Relaxed structures from a DFT study of Mn on B's site in BN (F-43m)

They can include metastable forms and reference structures, such as a clean host or a free molecule. Learned potentials proposed many of the starting structures, and made any amorphous part.

A periodic cell (B127MnN128), relaxed in r2SCAN:
256
Lattice="-7.2192 7.2192 7.2192 7.2192 -7.2192 7.2192 7.2192 7.2192 -7.2192" pbc="T T T"
B 7.238 5.38 -5.38
B 5.38 7.238 -5.38
N 4.514 4.514 -4.514
N 8.127 4.483 -4.483
N 6.318 6.319 -4.508
N 4.483 8.128 -4.483
B 3.613 3.614 -3.614
B 7.222 3.597 -3.597
B 5.415 5.415 -3.608
B 3.597 7.223 -3.597
N 4.519 2.712 -2.712
N 8.122 2.699 -2.699
N 2.712 4.52 -2.712
N 6.318 4.511 -2.705
N 4.511 6.319 -2.705
N 2.699 8.122 -2.699
B 3.624 1.813 -1.813
B 7.22 1.801 -1.801
B 10.827 1.804 -1.804
B 1.813 3.624 -1.813
B 5.418 3.613 -1.805
B 9.024 3.606 -1.8
B 3.613 5.419 -1.805
B 7.22 5.414 -1.803
B 1.801 7.22 -1.801
B 5.414 7.22 -1.804
B 3.606 9.024 -1.8
B 1.803 10.827 -1.804
N 1.023 1.023 -1.023
N 4.514 0.904 -0.904
N 8.121 0.901 -0.901
N 11.727 0.901 -0.9
N 2.736 2.736 -0.908
N 6.317 2.707 -0.902
N 9.924 2.708 -0.9
N 0.904 4.514 -0.904
N 4.52 4.52 -0.903
N 8.121 4.512 -0.901
N 2.707 6.318 -0.902
N 6.318 6.318 -0.902
N 0.9 8.121 -0.901
N 4.512 8.121 -0.901
N 2.707 9.924 -0.9
N 0.9 11.727 -0.9
Mn 0 0 0
B 3.612 0 0
B 7.219 0 0
B 10.826 0 0
B 1.839 1.839 -0.019
B 5.415 1.805 -0.001
B 9.022 1.805 0.001
B 0 3.612 0
B 3.622 3.622 -0.003
B 7.219 3.61 0
B 1.804 5.416 -0.001
B 5.417 5.418 -0.001
B 0 7.219 0
B 3.609 7.219 0
B 1.805 9.023 0.001
B 0 10.826 0
N 4.514 -0.904 0.904
N 8.121 -0.901 0.901
N 11.727 -0.901 0.901
N 2.711 0.9 0.901
N 6.317 0.901 0.901
N 9.924 0.904 0.904
N 0.9 2.711 0.901
N 4.514 2.708 0.9
N 8.12 2.707 0.902
N -0.905 4.514 0.904
N 2.707 4.514 0.9
N 6.317 4.512 0.902
N 0.9 6.317 0.901
N 4.512 6.317 0.902
N -0.901 8.121 0.901
N 2.707 8.121 0.902
N 0.904 9.924 0.904
N -0.901 11.727 0.901
N 1.023 -1.024 1.024
N -1.024 1.023 1.023
B 3.624 -1.813 1.813
B 7.22 -1.801 1.802
B 10.827 -1.804 1.804
B 1.839 -0.019 1.839
B 5.415 -0.001 1.805
B 9.022 0.001 1.805
B -0.019 1.839 1.839
B 3.611 1.804 1.804
B 7.218 1.801 1.801
B 10.814 1.813 1.813
B -1.814 3.624 1.813
B 1.803 3.611 1.804
B 5.414 3.606 1.801
B 9.019 3.613 1.805
B -0.001 5.416 1.805
B 3.606 5.414 1.8
B 7.218 5.414 1.804
B -1.802 7.22 1.802
B 1.801 7.218 1.802
B 5.414 7.218 1.804
B 0.001 9.023 1.805
B 3.613 9.019 1.805
B -1.804 10.827 1.804
B 1.813 10.814 1.813
N 4.519 -2.712 2.712
N 8.122 -2.699 2.699
N 2.736 -0.909 2.736
N 6.317 -0.902 2.707
N 9.924 -0.9 2.708
N 0.9 0.9 2.711
N 4.514 0.9 2.708
N 8.12 0.902 2.707
N -0.909 2.736 2.736
N 2.704 2.705 2.705
N 6.316 2.699 2.699
N 9.918 2.712 2.712
N -2.713 4.52 2.712
N 0.9 4.514 2.708
N 4.507 4.507 2.7
N 8.119 4.511 2.705
N -0.902 6.318 2.707
N 2.699 6.316 2.699
N 6.315 6.315 2.705
N -2.7 8.122 2.699
N 0.902 8.121 2.707
N 4.511 8.119 2.705
N -0.901 9.924 2.708
N 2.712 9.919 2.712
B 3.614 -3.614 3.614
B 7.222 -3.597 3.597
B 1.813 -1.813 3.624
B 5.418 -1.805 3.613
B 9.024 -1.8 3.606
B 0 0 3.612
B 3.622 -0.003 3.622
B 7.219 0 3.61
B -1.814 1.813 3.624
B 1.803 1.804 3.611
B 5.414 1.8 3.606
B 9.019 1.805 3.613
B -3.614 3.614 3.614
B -0.004 3.622 3.622
B 3.605 3.605 3.605
B 7.215 3.597 3.597
B -1.806 5.419 3.613
B 1.8 5.414 3.606
B 5.406 5.406 3.595
B -3.597 7.222 3.597
B 0 7.219 3.61
B 3.597 7.216 3.597
B -1.801 9.024 3.606
B 1.805 9.019 3.613
N 4.514 -4.514 4.515
N 8.127 -4.483 4.483
N 2.712 -2.712 4.52
N 6.318 -2.705 4.512
N 0.904 -0.904 4.515
N 4.52 -0.903 4.52
N 8.121 -0.902 4.512
N -0.905 0.904 4.514
N 2.707 0.9 4.514
N 6.317 0.902 4.512
N -2.713 2.712 4.52
N 0.9 2.708 4.514
N 4.507 2.699 4.507
N 8.119 2.705 4.512
N -4.515 4.514 4.514
N -0.903 4.52 4.52
N 2.699 4.507 4.507
N 6.31 4.483 4.483
N -2.706 6.319 4.512
N 0.901 6.317 4.512
N 4.483 6.311 4.483
N -4.484 8.128 4.483
N -0.902 8.121 4.512
N 2.705 8.12 4.512
B 7.238 -5.38 5.38
B 5.415 -3.608 5.416
B 3.613 -1.805 5.419
B 7.22 -1.804 5.414
B 1.805 -0.001 5.416
B 5.417 -0.001 5.418
B -0.001 1.805 5.416
B 3.606 1.8 5.414
B 7.218 1.804 5.414
B -1.806 3.613 5.419
B 1.8 3.606 5.414
B 5.406 3.595 5.406
B -3.608 5.415 5.415
B -0.001 5.418 5.418
B 3.595 5.406 5.406
B 7.2 5.38 5.38
B -5.38 7.238 5.38
B -1.804 7.22 5.414
B 1.803 7.218 5.414
B 5.38 7.2 5.38
N 6.196 6.196 6.196
N 6.318 -4.508 6.319
N 4.511 -2.705 6.319
N 2.707 -0.902 6.318
N 6.318 -0.902 6.319
N 0.9 0.901 6.317
N 4.512 0.901 6.317
N -0.902 2.707 6.318
N 2.699 2.699 6.316
N 6.315 2.705 6.315
N -2.705 4.511 6.319
N 0.901 4.512 6.317
N 4.483 4.483 6.311
N -4.509 6.318 6.319
N -0.903 6.318 6.319
N 2.704 6.315 6.315
B 5.38 -5.38 7.238
B 3.597 -3.597 7.223
B 1.801 -1.801 7.22
B 5.414 -1.804 7.22
B 0 0 7.219
B 3.609 0 7.219
B -1.802 1.801 7.22
B 1.801 1.801 7.218
B 5.414 1.803 7.218
B -3.597 3.597 7.223
B 0 3.61 7.219
B 3.597 3.597 7.216
B -5.38 5.38 7.238
B -1.804 5.414 7.22
B 1.803 5.414 7.218
B 5.38 5.38 7.201
N 4.483 -4.483 8.128
N 2.699 -2.699 8.122
N 0.9 -0.901 8.121
N 4.512 -0.902 8.121
N -0.901 0.901 8.121
N 2.707 0.902 8.121
N -2.7 2.699 8.122
N 0.902 2.707 8.121
N 4.511 2.705 8.12
N -4.483 4.483 8.128
N -0.902 4.512 8.121
N 2.705 4.511 8.12
B 3.606 -1.8 9.024
B 1.804 0.001 9.023
B 0.001 1.805 9.023
B 3.613 1.805 9.02
B -1.801 3.606 9.024
B 1.805 3.613 9.02
N 2.707 -0.901 9.924
N 0.904 0.904 9.924
N -0.901 2.708 9.924
N 2.712 2.712 9.919
B 1.803 -1.804 10.827
B 0 0 10.827
B -1.804 1.804 10.827
B 1.813 1.813 10.814
N 0.9 -0.901 11.728
N -0.901 0.901 11.728

A periodic cell (B127MnN128), relaxed in HSE06:
256
Lattice="-7.1926 7.1926 7.1926 7.1926 -7.1926 7.1926 7.1926 7.1926 -7.1926" pbc="T T T"
B 7.211 5.359 -5.359
B 5.358 7.211 -5.359
N 4.497 4.498 -4.497
N 8.097 4.466 -4.466
N 6.295 6.295 -4.492
N 4.465 8.098 -4.466
B 3.6 3.6 -3.6
B 7.195 3.583 -3.583
B 5.395 5.395 -3.594
B 3.583 7.196 -3.583
N 4.503 2.702 -2.702
N 8.092 2.689 -2.689
N 2.702 4.503 -2.702
N 6.295 4.495 -2.695
N 4.494 6.296 -2.695
N 2.688 8.092 -2.689
B 3.61 1.807 -1.806
B 7.193 1.795 -1.794
B 10.787 1.797 -1.797
B 1.806 3.611 -1.806
B 5.398 3.6 -1.798
B 8.99 3.593 -1.794
B 3.599 5.399 -1.798
B 7.193 5.394 -1.797
B 1.794 7.193 -1.794
B 5.394 7.194 -1.797
B 3.592 8.991 -1.794
B 1.797 10.787 -1.797
N 1.02 1.02 -1.02
N 4.497 0.901 -0.901
N 8.091 0.897 -0.897
N 11.684 0.898 -0.897
N 2.726 2.727 -0.905
N 6.294 2.697 -0.898
N 9.887 2.698 -0.897
N 0.9 4.498 -0.901
N 4.503 4.504 -0.899
N 8.091 4.496 -0.898
N 2.697 6.294 -0.898
N 6.295 6.295 -0.899
N 0.897 8.092 -0.897
N 4.495 8.091 -0.898
N 2.697 9.888 -0.897
N 0.897 11.685 -0.897
Mn -0.001 0 0
B 3.598 0 0
B 7.192 0 0
B 10.786 0 0
B 1.833 1.834 -0.019
B 5.395 1.798 -0.001
B 8.989 1.798 0.001
B -0.001 3.599 0
B 3.609 3.609 -0.003
B 7.192 3.596 0
B 1.798 5.396 -0.001
B 5.398 5.398 -0.001
B -0.001 7.193 0
B 3.596 7.193 0
B 1.798 8.99 0.001
B -0.001 10.787 0
N 4.497 -0.901 0.901
N 8.091 -0.897 0.898
N 11.684 -0.898 0.898
N 2.7 0.897 0.898
N 6.293 0.897 0.898
N 9.887 0.901 0.901
N 0.897 2.701 0.898
N 4.497 2.698 0.897
N 8.09 2.697 0.899
N -0.901 4.498 0.901
N 2.697 4.497 0.897
N 6.293 4.496 0.898
N 0.897 6.294 0.898
N 4.495 6.294 0.899
N -0.898 8.092 0.898
N 2.697 8.091 0.899
N 0.9 9.888 0.901
N -0.898 11.685 0.898
N 1.02 -1.02 1.02
N -1.021 1.02 1.02
B 3.61 -1.807 1.807
B 7.193 -1.795 1.795
B 10.787 -1.797 1.798
B 1.833 -0.019 1.834
B 5.395 -0.001 1.798
B 8.989 0.001 1.798
B -0.019 1.834 1.834
B 3.598 1.797 1.798
B 7.191 1.795 1.795
B 10.774 1.807 1.807
B -1.807 3.611 1.807
B 1.797 3.598 1.798
B 5.394 3.593 1.794
B 8.986 3.6 1.799
B -0.001 5.396 1.798
B 3.592 5.394 1.794
B 7.191 5.394 1.797
B -1.795 7.193 1.795
B 1.794 7.192 1.795
B 5.394 7.192 1.797
B 0 8.99 1.798
B 3.599 8.986 1.798
B -1.798 10.787 1.798
B 1.806 10.775 1.807
N 4.503 -2.702 2.702
N 8.092 -2.689 2.689
N 2.726 -0.905 2.727
N 6.294 -0.899 2.697
N 9.887 -0.897 2.698
N 0.897 0.897 2.701
N 4.497 0.897 2.698
N 8.09 0.899 2.697
N -0.906 2.727 2.727
N 2.694 2.695 2.695
N 6.293 2.689 2.689
N 9.881 2.702 2.703
N -2.703 4.503 2.702
N 0.897 4.497 2.698
N 4.49 4.49 2.69
N 8.089 4.495 2.695
N -0.899 6.294 2.697
N 2.688 6.293 2.689
N 6.291 6.292 2.695
N -2.69 8.092 2.689
N 0.898 8.091 2.697
N 4.494 8.09 2.695
N -0.898 9.888 2.698
N 2.702 9.882 2.702
B 3.6 -3.6 3.601
B 7.195 -3.583 3.583
B 1.806 -1.807 3.611
B 5.398 -1.798 3.6
B 8.99 -1.794 3.593
B -0.001 0 3.599
B 3.609 -0.003 3.61
B 7.192 0 3.597
B -1.807 1.807 3.611
B 1.797 1.797 3.598
B 5.394 1.794 3.593
B 8.986 1.798 3.6
B -3.601 3.6 3.601
B -0.004 3.609 3.61
B 3.592 3.592 3.592
B 7.189 3.583 3.583
B -1.799 5.399 3.6
B 1.793 5.394 3.593
B 5.385 5.386 3.582
B -3.584 7.196 3.583
B -0.001 7.193 3.596
B 3.583 7.19 3.583
B -1.794 8.991 3.593
B 1.798 8.987 3.6
N 4.497 -4.498 4.498
N 8.097 -4.466 4.466
N 2.702 -2.702 4.503
N 6.295 -2.695 4.495
N 0.9 -0.901 4.498
N 4.503 -0.9 4.504
N 8.091 -0.898 4.496
N -0.901 0.901 4.498
N 2.697 0.897 4.498
N 6.293 0.898 4.496
N -2.703 2.702 4.504
N 0.897 2.698 4.498
N 4.49 2.689 4.491
N 8.089 2.695 4.495
N -4.498 4.498 4.498
N -0.9 4.504 4.504
N 2.689 4.49 4.491
N 6.287 4.466 4.466
N -2.696 6.296 4.495
N 0.898 6.294 4.496
N 4.465 6.287 4.466
N -4.466 8.098 4.466
N -0.899 8.091 4.496
N 2.695 8.09 4.495
B 7.211 -5.359 5.359
B 5.395 -3.594 5.395
B 3.599 -1.798 5.399
B 7.193 -1.797 5.395
B 1.798 -0.001 5.396
B 5.398 -0.001 5.398
B -0.001 1.798 5.396
B 3.592 1.794 5.395
B 7.191 1.797 5.395
B -1.799 3.6 5.399
B 1.793 3.593 5.395
B 5.385 3.582 5.386
B -3.595 5.395 5.395
B -0.001 5.398 5.398
B 3.582 5.386 5.386
B 7.173 5.359 5.359
B -5.359 7.211 5.359
B -1.798 7.194 5.395
B 1.796 7.192 5.395
B 5.358 7.174 5.359
N 6.172 6.172 6.173
N 6.295 -4.492 6.295
N 4.494 -2.695 6.296
N 2.697 -0.899 6.295
N 6.295 -0.899 6.295
N 0.897 0.897 6.294
N 4.495 0.898 6.294
N -0.899 2.697 6.295
N 2.688 2.689 6.293
N 6.291 2.695 6.292
N -2.696 4.495 6.296
N 0.898 4.495 6.294
N 4.465 4.466 6.287
N -4.492 6.295 6.295
N -0.899 6.295 6.295
N 2.694 6.292 6.292
B 5.358 -5.359 7.212
B 3.583 -3.583 7.196
B 1.794 -1.795 7.194
B 5.394 -1.797 7.194
B -0.001 0 7.193
B 3.596 0 7.193
B -1.795 1.795 7.194
B 1.794 1.795 7.192
B 5.394 1.797 7.192
B -3.584 3.583 7.196
B -0.001 3.596 7.193
B 3.583 3.583 7.19
B -5.359 5.359 7.212
B -1.798 5.394 7.194
B 1.796 5.394 7.192
B 5.358 5.359 7.174
N 4.465 -4.466 8.098
N 2.688 -2.689 8.092
N 0.897 -0.897 8.092
N 4.495 -0.898 8.091
N -0.898 0.897 8.092
N 2.697 0.899 8.091
N -2.69 2.689 8.092
N 0.898 2.697 8.091
N 4.494 2.695 8.09
N -4.467 4.466 8.098
N -0.899 4.496 8.091
N 2.695 4.495 8.09
B 3.592 -1.794 8.991
B 1.798 0.001 8.99
B 0 1.798 8.99
B 3.599 1.798 8.987
B -1.794 3.593 8.991
B 1.798 3.6 8.987
N 2.697 -0.897 9.888
N 0.9 0.901 9.888
N -0.898 2.698 9.888
N 2.702 2.702 9.882
B 1.797 -1.797 10.787
B -0.001 0 10.787
B -1.798 1.797 10.787
B 1.806 1.807 10.775
N 0.897 -0.898 11.685
N -0.898 0.898 11.685

A periodic cell (B127MnN128, net moment 4 μB), relaxed in HSE06:
256
Lattice="-7.1926 7.1926 7.1926 7.1926 -7.1926 7.1926 7.1926 7.1926 -7.1926" pbc="T T T"
N 4.505 4.502 -4.5
N 8.09 4.488 -4.488
N 6.296 6.296 -4.498
B 3.614 3.61 -3.602
B 7.192 3.594 -3.593
B 10.78 3.597 -3.596
B 5.4 5.401 -3.598
B 8.988 5.393 -3.593
B 3.602 7.199 -3.598
B 3.594 10.787 -3.593
N 4.501 2.701 -2.698
N 8.089 2.697 -2.695
N 11.672 2.7 -2.695
N 2.741 4.54 -2.699
N 6.295 4.498 -2.697
N 9.882 4.5 -2.696
N 4.509 6.308 -2.698
N 2.699 8.094 -2.697
N 2.7 11.681 -2.696
B 3.606 1.798 -1.798
B 7.192 1.798 -1.798
B 10.777 1.798 -1.798
B 5.397 3.599 -1.798
B 8.986 3.599 -1.797
B 1.852 3.651 -1.81
B 3.617 5.416 -1.8
B 7.192 5.398 -1.798
B 1.8 7.197 -1.798
B 5.4 7.2 -1.798
B 3.598 8.991 -1.798
B 1.8 10.785 -1.797
N 8.089 0.9 -0.9
N 2.711 2.7 -0.9
N 6.294 2.697 -0.9
N 9.882 2.701 -0.897
N 0.9 4.511 -0.9
N 4.501 4.5 -0.899
N 8.088 4.498 -0.898
N 2.7 6.301 -0.899
N 6.294 6.297 -0.898
N 4.497 8.094 -0.898
N 2.699 9.888 -0.898
N 0.902 11.681 -0.897
B 7.192 0.002 -0.002
B 10.78 -0.001 0
B 1.841 1.775 0.021
B 5.397 1.797 0
B 8.986 1.799 0
B 12.542 1.822 0.021
B 3.603 3.597 0
B 7.191 3.594 -0.002
B 10.769 3.61 0.006
B 1.798 5.402 0
B 5.395 5.393 -0.002
B 3.594 7.195 -0.002
B 1.795 8.99 -0.002
B 0 10.786 0
B 1.811 12.568 0.006
B 0.022 14.342 0.021
N 4.505 -0.906 0.905
N 8.09 -0.892 0.893
N 2.728 0.891 0.924
N 6.294 0.899 0.899
N 9.884 0.901 0.9
N 0.893 2.692 0.886
N 4.499 2.696 0.9
N 8.089 2.697 0.899
N 11.655 2.705 0.924
N -0.908 4.527 0.924
N 2.695 4.494 0.895
N 6.293 4.488 0.893
N 9.878 4.502 0.905
N 0.896 6.298 0.9
N 4.49 6.289 0.894
N 8.087 6.296 0.903
N -0.9 8.093 0.899
N 2.689 8.092 0.893
N 6.291 8.091 0.904
N 0.898 9.888 0.899
N 4.497 9.887 0.903
N -0.898 11.683 0.9
N 2.703 11.678 0.905
N 0.906 13.454 0.924
B 3.6 -1.803 1.803
B 7.195 -1.785 1.789
B 10.793 -1.793 1.795
B 1.806 -0.009 1.808
B 5.398 0 1.801
B 8.989 0.005 1.796
B 12.588 0.002 1.792
B -0.001 1.798 1.791
B 3.609 1.795 1.809
B 7.192 1.798 1.799
B 10.775 1.802 1.809
B -1.808 3.605 1.808
B 1.795 3.594 1.792
B 5.394 3.592 1.796
B 8.985 3.596 1.801
B -0.005 5.408 1.809
B 3.591 5.39 1.795
B 7.188 5.381 1.789
B -1.799 7.198 1.801
B 1.792 7.193 1.796
B 5.385 7.184 1.789
B -0.001 8.991 1.799
B 3.582 8.987 1.789
B -1.794 10.789 1.796
B 1.797 10.784 1.801
B 0.003 12.574 1.809
N 4.496 -2.698 2.702
N 8.099 -2.665 2.673
N 2.7 -0.903 2.703
N 6.294 -0.894 2.697
N 9.896 -0.889 2.692
N 0.899 0.898 2.694
N 4.502 0.899 2.704
N 8.09 0.901 2.698
N 11.689 0.902 2.694
N -0.901 2.698 2.694
N 2.694 2.694 2.694
N 6.293 2.696 2.698
N 9.881 2.697 2.704
N -2.702 4.5 2.703
N 0.895 4.493 2.694
N 4.487 4.485 2.692
N 8.089 4.491 2.697
N -0.9 6.301 2.704
N 2.686 6.287 2.692
N 6.285 6.262 2.673
N -2.694 8.094 2.697
N 0.896 8.092 2.698
N 4.463 8.084 2.673
N -0.899 9.89 2.698
N 2.692 9.888 2.697
B 7.215 -3.553 3.576
B 5.392 -1.791 3.597
B 9.003 -1.779 3.591
B 0 0.002 3.594
B 3.596 0.002 3.599
B 7.193 0.003 3.597
B -1.797 1.799 3.594
B 1.795 1.797 3.594
B 5.396 1.797 3.6
B 8.987 1.799 3.6
B -0.002 3.594 3.594
B 3.588 3.59 3.595
B 7.19 3.593 3.597
B -1.797 5.396 3.599
B 1.79 5.388 3.595
B 5.38 5.376 3.591
B 8.991 5.387 3.597
B 7.168 7.149 3.576
B -3.59 7.192 3.597
B -0.002 7.195 3.6
B 3.576 7.179 3.591
B -1.796 8.992 3.597
B 1.794 8.99 3.597
B 5.35 8.968 3.576
N 8.252 -4.334 4.389
N 6.131 7.93 4.389
N 6.29 -2.682 4.497
N 0.896 -0.896 4.495
N 4.49 -0.892 4.497
N 8.094 -0.892 4.494
N -0.897 0.903 4.494
N 2.693 0.901 4.495
N 6.293 0.901 4.498
N -2.695 2.695 4.495
N 0.895 2.694 4.494
N 4.492 2.695 4.495
N 8.09 2.696 4.498
N -0.898 4.493 4.495
N 2.682 4.481 4.495
N 6.289 4.489 4.494
N 4.45 6.249 4.493
N -2.691 6.289 4.497
N 0.896 6.291 4.495
N 8.093 6.279 4.497
N -4.481 8.09 4.497
N -0.899 8.093 4.498
N 2.689 8.088 4.494
Mn 7.192 -5.394 5.395
B 5.339 -3.542 5.407
B 3.573 -1.776 5.397
B 7.192 -1.787 5.395
B 1.79 0.007 5.396
B 5.391 0.004 5.396
B -0.001 1.798 5.395
B 3.592 1.798 5.395
B 7.192 1.798 5.395
B -1.792 3.589 5.396
B 1.79 3.589 5.394
B 5.391 3.592 5.394
B -3.575 5.373 5.397
B -0.001 5.392 5.395
B 3.573 5.373 5.393
B 7.192 5.384 5.395
B -5.341 7.138 5.407
B 5.339 7.138 5.383
B -1.795 7.19 5.396
B 1.793 7.19 5.394
N 4.45 -2.653 6.297
N 2.682 -0.885 6.295
N 6.289 -0.892 6.296
N 0.895 0.903 6.296
N 4.492 0.901 6.294
N 8.09 0.901 6.292
N -0.897 2.694 6.296
N 2.693 2.695 6.295
N 6.293 2.696 6.292
N -2.684 4.481 6.295
N 0.896 4.493 6.295
N 4.49 4.489 6.293
N -4.452 6.249 6.297
N -0.898 6.291 6.294
N 2.689 6.289 6.293
N 6.29 6.279 6.293
N -2.692 8.088 6.296
N 4.479 8.09 6.293
N 6.131 -4.334 6.401
N -6.133 7.93 6.401
B 7.168 -3.553 7.214
B 1.79 -1.791 7.195
B 5.38 -1.779 7.199
B -0.002 0.002 7.196
B 3.588 0.007 7.195
B 7.191 0.003 7.193
B -1.797 1.797 7.196
B 1.795 1.799 7.196
B 5.396 1.799 7.19
B -3.591 3.59 7.195
B 0 3.594 7.196
B 3.596 3.594 7.191
B -1.792 5.388 7.195
B 1.795 5.396 7.191
B 5.392 5.387 7.193
B -3.578 7.179 7.199
N 6.297 -6.289 8.079
N 4.487 -0.889 8.098
N 2.694 0.902 8.095
N 0.899 2.698 8.096
N 4.502 2.697 8.086
N -0.897 4.493 8.095
N 2.7 4.5 8.087
N 4.496 6.295 8.088
B 3.591 -1.793 8.995
B 1.795 0.002 8.998
B -0.001 1.798 8.999
B 3.609 1.802 8.981
B -1.797 3.594 8.998
B 1.806 3.605 8.982
N 2.695 -0.898 9.895
N 0.893 0.904 9.904
N -0.895 2.692 9.904
N 2.728 2.705 9.865
B 1.841 1.821 10.769
